Relaxed structures: P63mc MoN(10-10) on P4/nmm SrTiN2(001)

1 cell of MoN(10-10) on 2 of SrTiN2(001), with [1-210] along [110]; the film is strained by −2.7% and −4.4% in the plane and +4.0% along its normal. The learned potential PET-MAD placed the film on the substrate, for up to three pairs of terminations. DFT then relaxed up to 6 Å on each side of the interface, with the rest of the substrate held and the rest of the film rigid, and the same atoms of each slab alone.

The interface (24 Mo, 48 N, 12 Sr and 12 Ti atoms), relaxed in r2SCAN+rVV10:
96
Lattice="3.877 3.877 0 -3.877 3.877 0 0 0 50.4" pbc="T T F"
Sr 0.007 1.942 6.76
Sr 0.007 5.819 6.76
N -1.935 3.877 6.917
N 1.942 3.877 6.917
Ti -1.937 3.88 8.732
Ti 1.94 3.88 8.732
N -0.002 0.002 9.392
N 1.935 1.941 9.394
N -0.002 3.879 9.392
N 1.935 5.818 9.394
Ti 0 1.94 10.05
Ti 0 5.817 10.05
N 0 1.939 11.878
N 0 5.816 11.878
Sr -1.938 3.877 11.984
Sr 1.938 3.877 11.984
Sr 0 1.939 14.474
Sr 0 5.816 14.474
N -1.938 3.877 14.581
N 1.938 3.877 14.581
Ti -1.938 3.877 16.409
Ti 1.938 3.877 16.409
N 0 0 17.075
N -1.938 1.939 17.075
N 1.939 1.939 17.075
N 0 3.877 17.075
Ti 0 1.939 17.742
Ti 0 5.816 17.742
N 0 1.939 19.57
N 0 5.816 19.57
Sr -1.938 3.877 19.677
Sr 1.938 3.877 19.677
Sr 0 1.939 22.166
Sr 0 5.816 22.166
N -1.938 3.877 22.273
N 1.938 3.877 22.273
Ti -1.946 3.893 24.098
Ti 1.953 3.872 24.096
N -1.932 1.945 24.67
N 0.005 3.885 24.677
N 0.007 0.011 24.872
N 1.946 1.948 24.875
Ti -0.044 1.993 25.433
Ti 0.053 5.777 25.438
Sr 2.04 3.78 27.235
N -0.162 2.122 27.288
Sr -2.041 3.988 27.251
N 0.182 5.668 27.29
N -1.95 5.641 29.236
Mo -0.118 2.053 29.336
N 3.695 3.881 29.254
Mo 0.094 5.704 29.356
Mo 1.799 3.589 30.276
Mo -2.234 3.711 30.296
N -0.168 3.835 30.773
N 1.922 5.647 30.76
N 0.775 0.909 31.814
N -1.003 6.561 31.78
Mo 2.678 4.645 32.547
Mo 0.907 2.882 32.574
Mo -1.173 4.672 32.681
Mo 0.889 6.735 32.734
N -1 2.692 33.518
N 0.852 4.728 33.555
N 1.732 1.885 34.276
N 3.698 3.791 34.288
Mo -2.053 3.781 35.033
Mo -0.168 5.67 35.056
Mo -0.168 1.794 35.328
Mo 1.824 3.782 35.352
N -0.208 3.808 36.117
N 1.717 5.784 36.113
N -2.957 4.628 36.841
N -1.026 6.561 36.878
Mo 0.823 2.737 37.621
Mo 2.812 4.711 37.624
Mo -1.116 4.674 37.928
Mo 0.874 6.649 37.924
N -1.024 2.692 38.705
N 0.894 4.641 38.676
N 1.741 1.862 39.424
N 3.65 3.839 39.428
Mo -2.115 3.725 40.222
Mo -0.127 5.731 40.244
Mo -0.091 1.829 40.478
Mo 1.771 3.704 40.458
N -0.212 3.825 41.231
N 1.778 5.701 41.205
N -2.954 4.637 42.017
N -1.082 6.631 42.024
Mo 0.806 2.716 42.811
Mo 2.832 4.759 42.791
Mo -0.949 4.722 42.938
Mo 0.854 6.509 42.86
N -1.127 2.801 43.611
N 0.934 4.633 43.638

The strained slab of P63mc MoN(10-10) alone (24 Mo and 24 N atoms), relaxed in r2SCAN+rVV10:
48
Lattice="3.877 3.877 0 -3.877 3.877 0 0 0 28" pbc="T T F"
N 3.7 3.916 6.848
N 1.859 1.877 6.887
Mo -2.156 3.779 7.565
Mo -0.041 5.892 7.552
Mo -0.022 1.956 7.729
Mo 1.782 3.761 7.723
N -0.176 3.917 8.502
N 1.842 5.769 8.501
N -2.939 4.737 9.308
N -0.994 6.67 9.296
Mo 0.884 2.865 10.028
Mo 2.82 4.783 10.038
Mo -1.042 4.786 10.275
Mo 0.887 6.724 10.263
N -0.982 2.782 11.055
N 0.955 4.721 11.074
N 1.759 1.981 11.831
N 3.732 3.878 11.829
Mo -2.015 3.864 12.552
Mo -0.129 5.753 12.575
Mo -0.129 1.877 12.847
Mo 1.863 3.865 12.871
N -0.17 3.891 13.636
N 1.756 5.866 13.632
N -2.918 4.711 14.36
N -0.988 6.644 14.397
Mo 0.862 2.82 15.141
Mo 2.85 4.794 15.144
Mo -1.078 4.757 15.447
Mo 0.912 6.732 15.443
N -0.986 2.775 16.224
N 0.933 4.724 16.195
N 1.779 1.945 16.943
N 3.688 3.922 16.947
Mo -2.076 3.808 17.742
Mo -0.088 5.814 17.763
Mo -0.052 1.912 17.997
Mo 1.81 3.787 17.977
N 1.817 5.784 18.724
N -0.174 3.908 18.75
N 2.834 2.837 19.543
N -2.916 4.72 19.536
Mo 0.845 2.799 20.33
Mo 2.871 4.842 20.311
Mo 0.893 6.592 20.379
Mo -0.91 4.805 20.457
N -1.088 2.884 21.13
N 0.972 4.716 21.157

The interface (24 Mo, 48 N, 12 Sr and 12 Ti atoms), relaxed in r2SCAN+rVV10:
96
Lattice="3.877 3.877 0 -3.877 3.877 0 0 0 50.4" pbc="T T F"
Sr 0.007 1.942 6.755
Sr 0.007 5.819 6.755
N -1.935 3.877 6.912
N 1.942 3.877 6.912
Ti -1.937 3.88 8.728
Ti 1.94 3.88 8.728
N -0.002 0.002 9.388
N 1.935 1.941 9.389
N -0.002 3.879 9.388
N 1.935 5.818 9.389
Ti 0 1.94 10.045
Ti 0 5.817 10.045
N 0 1.939 11.874
N 0 5.816 11.874
Sr -1.938 3.877 11.98
Sr 1.938 3.877 11.98
Sr 0 1.939 14.47
Sr 0 5.816 14.47
N -1.938 3.877 14.577
N 1.938 3.877 14.577
Ti -1.938 3.877 16.405
Ti 1.938 3.877 16.405
N 0 0 17.071
N -1.938 1.939 17.071
N 1.939 1.939 17.071
N 0 3.877 17.071
Ti 0 1.939 17.738
Ti 0 5.816 17.738
N 0 1.939 19.566
N 0 5.816 19.566
Sr -1.938 3.877 19.672
Sr 1.938 3.877 19.672
Sr 0 1.939 22.162
Sr 0 5.816 22.162
N -1.938 3.877 22.269
N 1.938 3.877 22.269
Ti -1.922 3.871 24.093
Ti 1.933 3.892 24.092
N 0.007 0.007 24.667
N -1.93 5.822 24.673
N -1.928 1.946 24.867
N 0.01 3.885 24.87
Ti 0.054 1.895 25.429
Ti -0.038 5.868 25.434
Sr -1.829 3.776 27.248
Sr 1.844 3.978 27.231
N 0.183 1.779 27.284
N -0.147 5.996 27.287
N -0.174 3.867 29.235
N 1.944 5.64 29.248
Mo 0.113 1.826 29.332
Mo -0.106 5.908 29.355
Mo -2.102 3.589 30.297
Mo 1.66 3.745 30.273
N 3.713 3.86 30.766
N -1.988 5.654 30.772
N -1.033 2.713 31.813
N 0.748 4.814 31.78
Mo 2.708 4.618 32.549
Mo 0.945 2.846 32.566
Mo -1.147 4.642 32.679
Mo 0.921 6.703 32.74
N 0.755 0.942 33.524
N 2.783 2.784 33.55
N -0.064 3.675 34.258
N 1.861 5.63 34.307
Mo -2.035 3.754 35.043
Mo -0.148 5.658 35.04
Mo -0.097 1.816 35.343
Mo 1.79 3.718 35.347
N -1.989 5.61 36.129
N -0.059 7.544 36.092
N -1.191 2.888 36.855
N 0.76 4.79 36.854
Mo 0.801 2.775 37.638
Mo 2.792 4.763 37.615
Mo -1.085 4.764 37.934
Mo 0.8 6.654 37.91
N 0.782 0.9 38.69
N 2.689 2.88 38.688
N -0.052 3.678 39.433
N 1.89 5.616 39.416
Mo -2.053 3.723 40.246
Mo -0.108 5.691 40.206
Mo -0.13 1.814 40.46
Mo 1.808 3.766 40.476
N -2.012 5.633 41.222
N -0.07 7.576 41.231
N -1.121 2.806 42.024
N 0.757 4.811 42.007
Mo 0.875 2.851 42.783
Mo 2.715 4.692 42.789
Mo -1.25 4.735 42.91
Mo 0.836 6.821 42.915
N 0.74 0.948 43.645
N -1.081 6.643 43.618

The strained slab of P63mc MoN(10-10) alone (24 Mo and 24 N atoms), relaxed in r2SCAN+rVV10:
48
Lattice="3.877 3.877 0 -3.877 3.877 0 0 0 28" pbc="T T F"
N 1.978 5.646 6.834
N -0.058 3.802 6.882
Mo -2.04 3.666 7.552
Mo 0.077 5.78 7.551
Mo 0.017 1.922 7.714
Mo 1.826 3.735 7.724
N -1.902 5.644 8.484
N -0.04 7.661 8.505
N -1.082 2.884 9.294
N 0.857 4.826 9.293
Mo 0.92 2.818 10.014
Mo 2.847 4.776 10.034
Mo -1.034 4.776 10.259
Mo 0.91 6.71 10.269
N 0.847 0.967 11.06
N 2.777 2.895 11.057
N 0.033 3.711 11.802
N 1.955 5.667 11.847
Mo -1.949 3.797 12.557
Mo -0.061 5.7 12.554
Mo -0.01 1.858 12.856
Mo 1.877 3.76 12.861
N -1.903 5.652 13.643
N 0.028 7.586 13.606
N -1.104 2.931 14.369
N 0.847 4.832 14.368
Mo 2.879 4.805 15.129
Mo 0.887 2.818 15.152
Mo -0.998 4.806 15.448
Mo 0.887 6.696 15.424
N 0.869 0.942 16.204
N 2.776 2.923 16.202
N 0.035 3.72 16.947
N 1.977 5.658 16.93
Mo -0.021 5.733 17.72
Mo -1.966 3.766 17.76
Mo -0.044 1.856 17.974
Mo 1.894 3.808 17.99
N -1.925 5.675 18.736
N 0.017 7.619 18.745
N -1.034 2.849 19.538
N 0.844 4.853 19.521
Mo 0.961 2.894 20.297
Mo 2.802 4.734 20.303
Mo -2.954 2.986 20.429
Mo -1.163 4.777 20.423
N -0.994 6.685 21.132
N 0.827 0.991 21.159
